Relaxed surfaces of TlLaO2 (R-3m)

Miller indices refer to the conventional cell with roughly a = 3.8 Å, c = 18.9 Å. A slab's termination, or an adsorbate's site, needn't be the most stable one. Unless it was free, the lattice is the bulk crystal's, which may come from another functional.

A (0001) slab (4 La, 8 O and 4 Tl atoms), relaxed in r2SCAN with the first 6 atoms held:
16
Lattice="3.7407 0 0 0 6.4791 0 0 0 28.3748" pbc="T T F"
O 0 0 12.158
O 1.87 3.24 12.158
Tl 0 2.16 14.187
Tl 1.87 5.399 14.187
O 1.87 1.08 16.216
O 0 4.319 16.216
Tl 0 0.338 8.186
O 1.87 5.521 9.805
O 0 2.061 9.906
La 0 4.292 10.857
La 1.87 1.085 11.142
La 0 6.474 17.233
La 1.87 3.267 17.517
O 1.87 5.498 18.468
O 0 2.037 18.57
Tl 1.87 0.742 20.189

A (0001) slab (2 La, 4 O and 2 Tl atoms), relaxed in r2SCAN with the first 3 atoms held:
8
Lattice="3.7407 0 0 -1.8704 3.2395 0 0 0 26.3458" pbc="T T F"
Tl 0 0 12.158
O 0 2.16 14.187
La 1.87 1.08 15.342
O 0 0 8.376
La 0 2.16 9.131
O 1.87 1.08 10.646
O 0 0 16.681
Tl 0 2.16 18.399
